Relaxed structures from a DFT study of interstitial H in amorphous Ga2O3

They can include metastable forms and reference structures, such as a clean host or a free molecule. Learned potentials proposed many of the starting structures, and made any amorphous part.

A periodic cell (Ga72HO108, charge +1), relaxed in HSE06:
181
Lattice="12.9476 0 0 0 12.9476 0 0 0 12.9476" pbc="T T T"
Ga 2.138 1.122 0.044
O 12.122 6.021 0.238
O 2.609 7.091 0.288
Ga 2.039 8.831 0.309
O 10.449 0.465 0.369
Ga 9.145 4.85 0.352
Ga 12.273 10.24 0.43
O 5.985 11.606 0.39
Ga 6.398 5.942 0.499
O 4.251 9.671 0.51
O 0.402 0.921 0.709
O 7.429 4.43 0.907
O 8.16 9.636 0.945
Ga 6.209 9.742 0.855
O 0.173 3.621 0.973
O 10.369 3.632 0.983
O 3.751 3.901 1.025
Ga 3.295 11.14 1.145
O 5.567 1.414 1.309
Ga 7.076 2.586 1.271
Ga 3.559 5.747 1.382
O 9.399 6.382 1.372
Ga 10.123 1.892 1.478
O 6.739 7.432 1.54
Ga 11.193 6.869 1.587
O 10.486 8.602 1.666
O 2.654 1.587 1.805
O 1.96 9.995 1.778
Ga 8.55 8 1.873
Ga 5.657 12.631 1.896
Ga 4.263 2.537 2.147
O 12.042 10.786 2.194
Ga 0.24 1.92 2.255
O 8.454 1.864 2.317
Ga 0.414 4.809 2.338
O 3.951 12.163 2.548
O 2.117 5.539 2.562
O 4.991 5.963 2.664
O 5.983 9.688 2.695
O 11.386 1.562 2.78
O 5.992 3.296 2.85
O 12.219 6.178 2.968
Ga 5.414 7.88 2.985
O 3.566 8.041 3.034
Ga 10.68 9.804 3.074
O 6.972 12.232 3.119
O 0.912 0.429 3.325
Ga 2.793 0.517 3.478
O 0.384 3.333 3.522
Ga 0.064 11.763 3.467
Ga 7.893 0.765 3.645
Ga 6.15 4.908 3.65
O 8.266 8.472 3.682
Ga 2.412 9.411 3.658
O 9.275 10.87 3.704
Ga 7.406 10.329 3.773
O 3.98 1.978 3.902
Ga 2.599 6.675 3.919
O 7.749 5.619 4.211
O 1.319 7.965 4.166
O 11.399 8.593 4.231
O 1.451 10.855 4.277
O 10.199 3.673 4.421
Ga 10.757 1.96 4.459
Ga 12.7 7.148 4.556
O 9.443 0.675 4.678
O 11.664 11.9 4.721
O 5.766 7.615 4.808
O 6.976 1.69 4.965
Ga 5.321 2.524 5.043
Ga 7.67 7.343 5.043
Ga 9.134 4.823 5.224
Ga 0.139 3.6 5.292
O 5.518 4.402 5.349
O 0.569 5.484 5.348
O 3.532 9.788 5.274
Ga 9.813 11.716 5.32
O 2.772 0.102 5.373
O 3.147 5.921 5.436
O 6.576 10.188 5.439
O 9.574 6.716 5.712
O 12.043 1.615 5.849
Ga 10.575 8.324 5.856
Ga 2.414 11.249 5.882
Ga 5.08 9.008 6.031
O 8.085 12.277 6.14
O 1.721 3.155 6.171
Ga 8.212 1.141 6.344
O 9.924 9.945 6.287
Ga 12.226 12.698 6.305
Ga 4.687 5.701 6.4
O 12.118 7.444 6.353
Ga 2.623 1.574 6.524
O 4.439 1.987 6.599
O 11.906 4.078 6.666
Ga 1.999 5.011 6.655
O 0.736 11.789 6.838
O 7.488 7.509 6.887
O 8.503 4.677 6.963
Ga 6.798 11.289 6.985
O 9.577 2.129 7.061
O 10.612 12.29 7.127
Ga 12.215 5.843 7.243
O 4.735 7.35 7.258
Ga 11.295 2.592 7.504
O 3.594 4.752 7.619
O 7.178 1.949 7.658
Ga 9.018 6.399 7.657
O 5.604 9.871 7.718
O 3.032 11.075 7.713
O 5.627 12.509 7.93
Ga 5.5 1.418 7.98
Ga 9.934 10.777 7.963
O 1.895 0.968 8.147
O 0.91 5.675 8.076
Ga 7.554 8.879 8.13
Ga 8.529 3.264 8.211
O 8.089 10.638 8.282
O 10.758 5.957 8.363
O 9.368 8.208 8.408
Ga 1.661 12.075 8.447
Ga 4.547 11.226 8.778
O 12.173 1.704 8.872
Ga 5.052 7.161 9.048
O 10.267 3.453 9.128
O 4.505 2.25 9.324
Ga 3.784 4.005 9.274
O 1.825 3.468 9.403
O 5.347 5.363 9.408
O 8.233 5.896 9.376
H 7.71 6.717 9.381
O 10.925 10.216 9.427
O 6.676 7.972 9.499
Ga 0.974 1.85 9.553
O 7.551 3.391 9.766
O 0.693 11.347 9.803
Ga 0.994 5.066 9.852
Ga 10.312 8.512 9.951
O 3.257 12.38 10.002
Ga 10.706 5.204 10.057
Ga 10.708 1.894 10.161
O 8.949 1.256 10.416
Ga 6.8 4.894 10.456
O 4.076 7.801 10.505
O 5.265 10.766 10.486
Ga 4.131 0.942 10.635
O 11.394 7.269 10.63
Ga 11.91 11.262 10.648
O 12.393 4.706 10.732
O 11.151 12.919 10.839
O 5.981 0.595 10.869
O 1.364 6.587 10.888
Ga 7.215 2.095 11.038
O 3.293 4.739 10.971
O 1.062 0.917 11.152
Ga 7.311 7.929 11.231
O 8.912 8.766 11.185
Ga 1.844 11.562 11.306
Ga 3.174 6.532 11.532
Ga 4.384 9.425 11.515
Ga 6.39 11.869 11.532
O 2.499 9.783 11.647
O 11.599 2.38 11.708
O 5.978 3.539 11.652
O 9.994 4.813 11.697
O 8.244 11.691 11.748
O 7.268 6.189 11.796
Ga 12.767 7.101 11.821
Ga 9.206 0.35 11.993
O 3.472 1.995 11.969
O 6.166 8.968 12.115
Ga 12.262 0.685 12.22
Ga 4.252 3.716 12.217
O 10.868 10.352 12.185
O 0.126 11.492 12.25
Ga 9.088 10.154 12.406
Ga 11.781 4.055 12.577
O 7.915 1.727 12.713
O 4.712 5.88 12.798
O 2.804 12.314 12.769
O 0.182 8.623 12.945

A periodic cell (Ga72HO108, charge +1), relaxed in r2SCAN:
181
Lattice="12.9476 0 0 0 12.9476 0 0 0 12.9476" pbc="T T T"
O 0.182 8.578 0.003
Ga 2.124 1.069 0.078
O 10.471 0.407 0.341
O 12.112 5.992 0.256
O 2.529 7.006 0.34
Ga 2.039 8.77 0.308
Ga 12.274 10.197 0.437
O 5.981 11.61 0.359
Ga 9.167 4.799 0.504
Ga 6.431 5.909 0.457
O 4.274 9.616 0.524
O 0.386 0.9 0.729
Ga 6.238 9.743 0.842
Ga 7.016 2.528 0.881
O 0.2 3.626 0.984
O 10.409 3.569 1.034
O 7.423 4.434 1.025
O 8.186 9.636 0.982
O 3.75 3.899 1.067
Ga 3.307 11.095 1.147
Ga 10.053 1.818 1.45
O 5.57 1.462 1.469
Ga 3.566 5.748 1.489
O 9.431 6.357 1.478
O 6.754 7.395 1.539
Ga 11.229 6.876 1.611
O 10.516 8.607 1.637
O 2.68 1.555 1.798
O 1.946 9.962 1.763
Ga 8.559 7.978 1.905
Ga 5.644 12.629 1.882
Ga 0.181 1.94 2.248
O 8.342 1.953 2.198
O 12.041 10.791 2.182
Ga 4.221 2.579 2.277
Ga 0.475 4.81 2.365
O 3.947 12.129 2.553
O 2.181 5.505 2.723
O 6.006 9.716 2.679
O 11.334 1.551 2.772
O 4.937 6.006 2.853
O 12.29 6.202 2.977
Ga 5.433 7.906 2.979
O 3.579 8.057 3.051
Ga 10.69 9.797 3.065
O 7.014 12.264 3.051
O 5.753 3.349 3.233
O 0.88 0.452 3.339
Ga 2.756 0.494 3.476
O 0.358 3.327 3.536
Ga 0.03 11.787 3.451
Ga 7.826 0.884 3.564
Ga 2.381 9.399 3.628
O 8.303 8.514 3.695
Ga 7.473 10.406 3.679
O 9.321 10.92 3.652
Ga 6.066 4.992 3.896
O 3.804 1.975 4.003
Ga 2.769 6.642 4.082
O 11.445 8.604 4.221
O 7.712 5.691 4.289
O 1.439 7.927 4.318
O 1.379 10.823 4.267
Ga 10.709 2.029 4.439
O 10.119 3.736 4.413
O 9.389 0.735 4.609
Ga 12.769 7.156 4.557
O 11.653 11.959 4.719
O 5.795 7.791 4.829
O 6.906 1.627 4.987
Ga 5.287 2.567 5.008
Ga 7.687 7.418 5.097
O 3.522 9.873 5.202
Ga 0.146 3.567 5.312
Ga 9.094 4.872 5.3
O 6.638 10.385 5.347
Ga 9.817 11.775 5.283
O 2.744 0.058 5.387
O 0.642 5.462 5.366
O 5.632 4.405 5.654
O 3.324 5.919 5.659
O 12.027 1.669 5.825
O 9.559 6.782 5.759
Ga 5.166 9.299 5.802
Ga 10.618 8.36 5.864
Ga 2.339 11.24 5.872
O 1.715 3.127 6.221
O 9.945 9.998 6.247
O 8.163 12.31 6.193
Ga 8.2 1.175 6.302
O 12.172 7.469 6.334
Ga 12.226 12.752 6.303
Ga 2.627 1.54 6.508
O 4.425 2.01 6.616
O 11.892 4.103 6.645
Ga 2.038 4.976 6.66
Ga 4.85 5.479 6.909
O 7.405 7.501 6.945
O 0.706 11.796 6.855
O 9.544 2.216 6.975
Ga 6.841 11.352 6.996
O 8.466 4.742 7.054
O 10.627 12.358 7.138
Ga 12.245 5.859 7.213
H 3.509 7.506 7.275
O 4.462 7.405 7.414
Ga 11.248 2.634 7.488
O 5.593 9.901 7.588
O 7.186 1.916 7.703
Ga 9.061 6.457 7.741
O 2.99 11.013 7.702
O 3.489 4.638 7.847
Ga 9.948 10.825 7.937
O 5.603 12.502 7.92
Ga 5.486 1.405 7.972
O 0.928 5.654 8.081
Ga 7.614 8.901 8.122
O 1.877 0.971 8.172
Ga 8.486 3.25 8.224
O 10.844 6.008 8.34
O 9.442 8.301 8.325
O 8.096 10.673 8.291
Ga 1.658 12.056 8.463
Ga 4.531 11.179 8.73
O 12.107 1.701 8.85
O 5.743 5.598 8.826
O 10.193 3.476 9.121
Ga 5.121 7.298 9.156
O 4.471 2.131 9.371
Ga 3.483 3.691 9.379
O 10.92 10.242 9.411
O 6.649 8.209 9.518
Ga 0.871 1.746 9.591
O 8.678 6.016 9.558
O 1.661 3.412 9.659
O 7.391 3.444 9.784
Ga 0.811 5.066 9.832
O 0.677 11.29 9.799
Ga 10.345 8.522 9.917
Ga 7.121 5.207 10.048
O 3.217 12.305 9.989
Ga 10.484 5.31 10.077
Ga 10.68 1.953 10.152
O 8.94 1.242 10.293
O 5.243 10.718 10.445
O 11.44 7.312 10.629
O 4.093 7.724 10.605
Ga 4.14 0.805 10.68
O 12.227 4.761 10.724
Ga 11.907 11.234 10.656
O 5.997 0.509 10.827
O 11.105 12.888 10.836
O 3.724 4.674 10.932
Ga 7.24 2.034 10.994
O 1.415 6.417 10.961
O 1.01 0.801 11.161
Ga 7.367 7.921 11.169
O 8.984 8.699 11.21
Ga 1.828 11.513 11.312
Ga 4.407 9.395 11.542
Ga 6.428 11.785 11.487
Ga 3.225 6.401 11.622
O 11.624 2.366 11.687
O 7.084 6.175 11.662
O 2.507 9.733 11.652
O 8.279 11.6 11.666
O 9.933 4.783 11.798
Ga 12.777 7.046 11.836
Ga 9.301 0.234 11.852
O 3.408 1.931 11.933
O 6.241 8.999 12.096
O 6.072 3.11 12.153
O 10.88 10.34 12.182
Ga 12.227 0.647 12.251
Ga 4.322 3.546 12.306
O 0.13 11.46 12.266
Ga 9.111 10.097 12.421
O 8.027 1.519 12.612
Ga 11.742 4.054 12.577
O 2.823 12.274 12.763
O 4.699 5.953 12.934

A periodic cell (Ga72HO108, charge +1), relaxed in HSE06:
181
Lattice="12.9476 0 0 0 12.9476 0 0 0 12.9476" pbc="T T T"
O 0.19 8.579 0.006
Ga 2.131 1.065 0.082
O 10.475 0.43 0.331
O 12.101 6.006 0.256
O 2.575 7.018 0.342
Ga 2.041 8.767 0.309
Ga 6.438 5.909 0.443
Ga 12.281 10.198 0.431
O 5.994 11.619 0.354
Ga 9.17 4.804 0.499
O 4.289 9.638 0.516
O 0.39 0.935 0.711
Ga 6.245 9.757 0.832
Ga 7.021 2.525 0.87
O 0.182 3.642 1
O 10.402 3.568 1.019
O 7.427 4.43 0.994
O 8.187 9.618 0.964
O 3.739 3.883 1.08
Ga 3.308 11.095 1.144
Ga 10.052 1.825 1.449
O 5.589 1.464 1.487
Ga 3.573 5.731 1.494
O 9.425 6.353 1.483
O 6.747 7.377 1.546
Ga 11.221 6.868 1.621
O 10.506 8.593 1.655
O 2.698 1.54 1.796
O 1.965 9.953 1.765
Ga 8.551 7.973 1.907
Ga 5.65 12.628 1.881
Ga 0.168 1.944 2.247
O 8.342 1.946 2.191
O 12.045 10.778 2.18
Ga 4.231 2.568 2.282
Ga 0.477 4.81 2.383
O 3.953 12.129 2.542
O 2.179 5.52 2.721
O 6.025 9.711 2.666
O 11.327 1.569 2.774
O 4.916 6.013 2.876
O 12.292 6.202 2.981
Ga 5.436 7.913 2.98
O 7.023 12.266 3.044
O 3.588 8.07 3.071
Ga 10.695 9.79 3.066
O 5.742 3.36 3.248
O 0.881 0.437 3.303
Ga 0.029 11.779 3.449
Ga 2.755 0.492 3.467
O 0.361 3.322 3.543
Ga 7.827 0.885 3.562
Ga 2.378 9.398 3.637
O 8.295 8.509 3.694
Ga 7.475 10.409 3.678
O 9.324 10.904 3.663
Ga 6.046 4.996 3.915
O 3.816 1.957 4
Ga 2.787 6.644 4.081
O 11.452 8.601 4.222
O 7.692 5.691 4.307
O 1.447 7.918 4.32
O 1.372 10.818 4.269
Ga 10.703 2.026 4.443
O 10.109 3.73 4.438
O 9.386 0.734 4.609
Ga 12.778 7.155 4.558
O 11.652 11.963 4.712
O 5.798 7.817 4.83
O 6.908 1.626 4.983
Ga 5.287 2.561 5.01
Ga 7.682 7.421 5.098
O 3.516 9.89 5.204
Ga 0.152 3.565 5.318
Ga 9.085 4.879 5.3
O 6.631 10.41 5.338
Ga 9.817 11.771 5.287
O 2.715 0.065 5.378
O 0.637 5.456 5.377
O 5.613 4.403 5.665
O 3.315 5.921 5.667
O 12.018 1.662 5.825
O 9.559 6.781 5.756
Ga 5.165 9.329 5.788
Ga 10.623 8.352 5.858
Ga 2.33 11.248 5.871
O 1.72 3.126 6.22
O 8.169 12.313 6.202
Ga 8.194 1.175 6.302
O 12.17 7.457 6.328
O 9.96 9.989 6.25
Ga 12.222 12.746 6.297
Ga 2.623 1.536 6.51
O 4.424 1.987 6.61
O 11.906 4.091 6.654
Ga 2.034 4.975 6.665
Ga 4.834 5.472 6.922
O 7.423 7.507 6.941
O 0.704 11.8 6.856
O 9.537 2.206 6.987
Ga 6.846 11.352 6.998
O 8.472 4.741 7.055
O 10.63 12.343 7.129
Ga 12.25 5.853 7.212
H 3.509 7.504 7.282
O 4.453 7.387 7.43
Ga 11.241 2.629 7.482
O 5.587 9.91 7.575
O 7.178 1.924 7.696
Ga 9.069 6.454 7.738
O 2.993 11.03 7.7
O 3.482 4.626 7.854
Ga 9.955 10.816 7.933
O 5.613 12.501 7.926
Ga 5.484 1.402 7.971
O 0.928 5.652 8.087
Ga 7.628 8.891 8.124
O 1.866 0.968 8.171
Ga 8.482 3.251 8.223
O 10.847 6.002 8.337
O 9.449 8.296 8.332
O 8.102 10.66 8.274
Ga 1.655 12.055 8.465
Ga 4.535 11.182 8.726
O 12.097 1.71 8.849
O 5.739 5.6 8.835
O 10.185 3.478 9.119
Ga 5.12 7.297 9.162
O 4.46 2.125 9.363
Ga 3.47 3.682 9.386
O 10.92 10.251 9.414
O 8.681 6.009 9.55
O 6.648 8.21 9.512
Ga 0.861 1.748 9.585
O 1.649 3.414 9.657
O 7.393 3.445 9.787
Ga 0.81 5.072 9.839
O 0.68 11.289 9.8
Ga 10.353 8.53 9.917
Ga 7.124 5.209 10.04
O 3.219 12.306 9.995
Ga 10.675 1.962 10.149
Ga 10.482 5.298 10.069
O 8.946 1.247 10.299
O 5.242 10.721 10.445
O 11.462 7.334 10.616
O 4.1 7.719 10.615
Ga 4.137 0.808 10.678
O 12.225 4.777 10.727
Ga 11.912 11.242 10.659
O 5.993 0.512 10.824
O 11.109 12.891 10.843
O 3.705 4.662 10.937
Ga 7.236 2.033 10.993
O 1.416 6.412 10.977
O 0.999 0.805 11.149
Ga 7.367 7.931 11.161
O 8.983 8.708 11.198
Ga 1.829 11.506 11.311
Ga 4.41 9.398 11.543
Ga 6.43 11.793 11.482
O 7.08 6.186 11.649
Ga 3.229 6.395 11.623
O 11.621 2.383 11.676
O 2.515 9.732 11.661
O 8.28 11.605 11.671
O 9.939 4.802 11.798
Ga 12.772 7.051 11.836
Ga 9.304 0.239 11.851
O 3.406 1.929 11.933
O 6.24 8.994 12.095
Ga 12.232 0.674 12.236
O 6.06 3.093 12.155
O 10.882 10.34 12.187
Ga 4.318 3.55 12.316
O 0.134 11.453 12.26
Ga 9.113 10.098 12.412
O 8.025 1.519 12.604
Ga 11.738 4.067 12.577
O 2.81 12.269 12.765
O 4.704 5.893 12.932

A periodic cell (Ga72HO108, charge -1), relaxed in r2SCAN:
181
Lattice="12.9476 0 0 0 12.9476 0 0 0 12.9476" pbc="T T T"
Ga 2.167 1.087 0.124
O 12.117 5.999 0.27
O 2.664 7.071 0.261
Ga 2.057 8.79 0.278
O 10.475 0.423 0.36
Ga 12.294 10.192 0.43
O 6.004 11.638 0.396
Ga 9.105 4.834 0.466
O 4.336 9.61 0.504
Ga 6.358 5.958 0.62
O 0.412 0.894 0.73
Ga 6.313 9.733 0.843
Ga 6.999 2.546 0.896
O 0.135 3.589 0.967
O 10.349 3.591 1.029
O 7.403 4.424 1.033
O 8.267 9.784 1.016
O 3.718 3.901 1.109
Ga 3.355 11.077 1.143
O 6.809 7.672 1.344
Ga 3.559 5.773 1.396
O 5.579 1.479 1.543
Ga 10.032 1.84 1.463
O 9.399 6.382 1.461
Ga 11.2 6.856 1.621
O 10.536 8.613 1.627
O 2.004 9.935 1.766
O 2.672 1.565 1.853
Ga 8.598 8.059 1.86
Ga 5.657 12.632 1.927
O 8.324 1.923 2.218
O 12.057 10.775 2.179
Ga 0.174 1.907 2.262
Ga 4.213 2.606 2.332
Ga 0.424 4.796 2.315
O 5.278 6.066 2.276
O 2.088 5.569 2.556
O 3.948 12.126 2.561
O 5.984 9.777 2.688
O 11.32 1.558 2.783
Ga 5.458 7.963 2.911
O 12.205 6.136 2.991
O 3.615 7.956 3.023
Ga 10.683 9.812 3.066
O 6.964 12.271 3.169
O 0.879 0.409 3.349
O 5.684 3.426 3.29
Ga 2.766 0.474 3.499
O 0.374 3.311 3.52
Ga 0.068 11.724 3.472
Ga 7.797 0.901 3.616
Ga 2.428 9.304 3.643
O 8.266 8.485 3.673
O 9.279 10.888 3.672
Ga 7.414 10.373 3.775
Ga 5.78 5.138 3.914
H 4.064 5.427 4.019
O 3.8 1.955 4.055
Ga 2.758 6.515 4.06
O 1.401 7.843 4.16
O 11.415 8.582 4.195
O 7.577 5.629 4.281
O 1.429 10.759 4.264
O 10.031 3.677 4.433
Ga 10.678 1.996 4.456
Ga 12.746 7.118 4.544
O 9.374 0.694 4.635
O 5.764 7.626 4.747
O 11.642 11.891 4.696
O 6.916 1.71 5.032
Ga 5.275 2.646 5.05
Ga 7.664 7.357 5.059
Ga 0.13 3.552 5.298
Ga 8.956 4.812 5.268
O 3.533 9.742 5.262
Ga 9.778 11.748 5.287
O 2.736 0.011 5.401
O 0.533 5.429 5.373
O 6.587 10.16 5.439
O 5.525 4.469 5.727
O 9.529 6.71 5.7
O 12 1.608 5.825
Ga 10.557 8.3 5.817
O 2.981 6.205 5.865
Ga 2.381 11.163 5.876
Ga 5.078 8.969 6.042
O 8.06 12.272 6.141
O 1.701 3.137 6.22
O 9.921 9.95 6.23
O 12.122 7.448 6.315
Ga 12.202 12.691 6.282
Ga 8.152 1.136 6.357
Ga 2.619 1.535 6.486
O 4.406 2.013 6.636
O 11.854 4.04 6.637
Ga 4.587 5.698 6.686
Ga 1.919 4.999 6.769
O 0.678 11.727 6.83
O 7.475 7.527 6.919
O 9.511 2.157 7.029
Ga 6.775 11.274 6.98
O 8.421 4.708 7.059
O 10.582 12.3 7.103
Ga 12.16 5.821 7.178
O 4.769 7.422 7.337
Ga 11.226 2.58 7.491
Ga 8.994 6.432 7.747
O 5.572 9.897 7.706
O 2.977 11.011 7.716
O 7.166 1.895 7.767
O 3.471 4.728 7.841
Ga 9.933 10.75 7.925
O 5.571 12.499 7.897
Ga 5.456 1.399 7.992
O 1.838 0.935 8.123
O 0.794 5.635 8.127
Ga 7.598 8.886 8.161
Ga 8.465 3.253 8.261
O 10.776 5.985 8.318
O 9.437 8.293 8.35
O 8.085 10.662 8.281
Ga 1.617 12.036 8.431
O 12.097 1.655 8.849
Ga 4.511 11.199 8.752
O 10.205 3.459 9.124
Ga 5.151 7.232 9.111
O 4.469 2.159 9.389
Ga 3.561 3.775 9.353
O 5.548 5.471 9.378
O 10.928 10.231 9.408
O 1.667 3.395 9.507
O 6.707 8.106 9.549
Ga 0.887 1.74 9.558
O 8.638 5.967 9.575
O 0.675 11.291 9.801
O 7.454 3.444 9.857
Ga 0.827 5.022 9.871
Ga 10.341 8.512 9.931
O 3.202 12.36 9.999
Ga 10.467 5.292 10.062
Ga 10.679 1.932 10.151
O 8.946 1.225 10.307
Ga 7.115 5.188 10.269
O 5.209 10.777 10.459
O 11.43 7.286 10.62
O 4.111 7.784 10.566
Ga 4.137 0.85 10.716
O 12.224 4.747 10.746
Ga 11.914 11.231 10.657
O 5.994 0.506 10.837
O 1.392 6.45 10.941
O 11.114 12.879 10.855
Ga 7.224 2.018 11.009
O 3.404 4.604 10.981
O 1.01 0.809 11.144
Ga 7.385 7.907 11.229
O 9.008 8.707 11.236
Ga 1.846 11.565 11.309
Ga 3.25 6.421 11.523
Ga 4.432 9.412 11.522
Ga 6.424 11.776 11.513
O 8.286 11.629 11.649
O 11.604 2.353 11.693
O 2.527 9.785 11.659
O 9.938 4.779 11.791
Ga 12.769 7.036 11.827
Ga 9.303 0.254 11.877
O 7.261 6.198 11.875
O 3.43 1.955 11.992
O 6.336 9.169 12.017
O 6.042 3.093 12.148
Ga 12.251 0.652 12.247
O 10.907 10.336 12.167
Ga 4.322 3.666 12.324
O 0.148 11.47 12.272
Ga 9.125 10.138 12.399
O 8.022 1.534 12.631
Ga 11.699 4.045 12.574
O 4.72 5.758 12.717
O 2.84 12.286 12.79
O 0.203 8.577 12.933

A periodic cell (Ga72HO108, charge -1), relaxed in HSE06:
181
Lattice="12.9476 0 0 0 12.9476 0 0 0 12.9476" pbc="T T T"
Ga 2.174 1.08 0.132
O 12.105 6.015 0.262
O 2.684 7.071 0.264
Ga 2.064 8.784 0.284
O 10.478 0.444 0.352
Ga 12.299 10.195 0.426
O 6.008 11.639 0.395
Ga 9.105 4.841 0.465
O 4.346 9.618 0.497
Ga 6.356 5.96 0.611
O 0.414 0.93 0.713
Ga 6.319 9.734 0.837
Ga 7 2.543 0.891
O 0.117 3.609 0.981
O 10.338 3.591 1.015
O 7.401 4.425 1.008
O 8.27 9.77 1.002
O 3.722 3.894 1.113
Ga 3.36 11.073 1.14
O 6.809 7.667 1.339
Ga 3.567 5.764 1.402
Ga 10.026 1.847 1.46
O 9.398 6.379 1.467
O 5.593 1.476 1.559
Ga 11.197 6.85 1.626
O 10.528 8.601 1.645
O 2.026 9.924 1.773
O 2.688 1.557 1.85
Ga 8.594 8.056 1.862
Ga 5.661 12.628 1.927
O 8.322 1.917 2.216
O 12.061 10.761 2.181
Ga 0.159 1.911 2.261
Ga 4.222 2.599 2.334
Ga 0.434 4.796 2.332
O 5.282 6.07 2.276
O 2.099 5.567 2.567
O 3.952 12.126 2.551
O 5.997 9.768 2.68
O 11.31 1.574 2.782
Ga 5.461 7.962 2.912
O 12.219 6.143 2.989
O 3.621 7.96 3.041
Ga 10.687 9.804 3.07
O 6.97 12.269 3.164
O 0.881 0.395 3.316
O 5.678 3.429 3.298
Ga 2.766 0.475 3.49
O 0.372 3.306 3.526
Ga 0.069 11.717 3.471
Ga 7.795 0.898 3.614
O 8.261 8.479 3.672
Ga 2.429 9.303 3.655
O 9.281 10.872 3.683
Ga 7.413 10.368 3.777
Ga 5.781 5.136 3.919
O 3.81 1.943 4.049
H 4.077 5.431 4.022
Ga 2.769 6.521 4.065
O 1.409 7.839 4.173
O 11.42 8.579 4.202
O 7.571 5.631 4.297
O 1.425 10.755 4.268
Ga 10.668 1.992 4.457
O 10.025 3.671 4.457
Ga 12.753 7.119 4.548
O 9.368 0.691 4.634
O 5.77 7.641 4.747
O 11.643 11.895 4.69
O 6.912 1.701 5.028
Ga 5.273 2.643 5.05
Ga 7.661 7.361 5.061
Ga 0.131 3.551 5.303
Ga 8.954 4.819 5.272
O 3.528 9.75 5.267
Ga 9.776 11.746 5.29
O 2.712 0.016 5.392
O 0.525 5.424 5.385
O 6.584 10.168 5.437
O 5.517 4.464 5.731
O 9.531 6.711 5.702
O 11.988 1.604 5.822
Ga 10.564 8.296 5.819
O 2.986 6.173 5.861
Ga 2.374 11.17 5.877
Ga 5.075 8.975 6.041
O 8.063 12.274 6.149
O 1.696 3.129 6.222
O 9.938 9.945 6.236
O 12.122 7.438 6.313
Ga 12.198 12.688 6.275
Ga 8.142 1.136 6.357
Ga 2.613 1.528 6.488
O 4.401 1.994 6.629
O 11.862 4.03 6.644
Ga 4.584 5.685 6.703
Ga 1.917 4.99 6.772
O 0.675 11.737 6.833
O 7.491 7.532 6.919
O 9.499 2.149 7.039
Ga 6.776 11.27 6.98
O 8.427 4.707 7.06
O 10.584 12.293 7.093
Ga 12.166 5.815 7.178
O 4.766 7.419 7.329
Ga 11.213 2.577 7.483
Ga 9.004 6.428 7.745
O 5.561 9.905 7.697
O 2.976 11.029 7.715
O 7.154 1.902 7.76
O 3.466 4.708 7.846
Ga 9.939 10.751 7.922
O 5.577 12.498 7.903
Ga 5.45 1.394 7.987
O 1.827 0.935 8.126
O 0.796 5.628 8.128
Ga 7.625 8.877 8.162
Ga 8.453 3.253 8.262
O 10.782 5.977 8.317
O 8.092 10.652 8.265
O 9.452 8.287 8.354
Ga 1.613 12.036 8.435
Ga 4.513 11.199 8.747
O 12.082 1.667 8.847
O 10.19 3.458 9.122
Ga 5.157 7.252 9.103
O 5.567 5.498 9.345
O 4.452 2.146 9.38
Ga 3.532 3.753 9.354
O 10.924 10.245 9.412
O 1.65 3.397 9.528
O 6.711 8.124 9.544
Ga 0.871 1.741 9.553
O 8.645 5.964 9.568
O 0.675 11.288 9.803
O 7.446 3.448 9.861
Ga 0.817 5.031 9.875
Ga 10.353 8.523 9.931
O 3.198 12.356 10.007
Ga 10.671 1.94 10.15
Ga 10.461 5.275 10.053
Ga 7.114 5.2 10.249
O 8.946 1.231 10.316
O 5.204 10.781 10.46
O 11.466 7.321 10.605
O 4.119 7.781 10.57
Ga 4.133 0.846 10.714
O 12.215 4.759 10.743
Ga 11.916 11.241 10.662
O 5.988 0.507 10.842
O 11.114 12.885 10.861
Ga 7.219 2.02 11.013
O 3.432 4.601 10.972
O 1.398 6.437 10.957
O 0.992 0.811 11.13
Ga 7.386 7.917 11.223
O 9.01 8.712 11.227
Ga 1.844 11.554 11.31
Ga 3.261 6.415 11.525
Ga 4.435 9.412 11.522
Ga 6.422 11.778 11.515
O 11.598 2.371 11.683
O 2.533 9.782 11.67
O 8.285 11.635 11.658
O 9.94 4.802 11.794
Ga 12.773 7.048 11.829
Ga 9.303 0.259 11.879
O 7.242 6.209 11.855
O 3.421 1.947 11.988
O 6.339 9.174 12.013
Ga 12.254 0.68 12.233
O 6.03 3.073 12.158
O 10.908 10.34 12.173
Ga 4.317 3.656 12.327
O 0.15 11.466 12.269
Ga 9.126 10.139 12.392
O 8.022 1.538 12.628
Ga 11.693 4.061 12.574
O 4.717 5.743 12.723
O 2.826 12.279 12.794
O 0.213 8.582 12.94
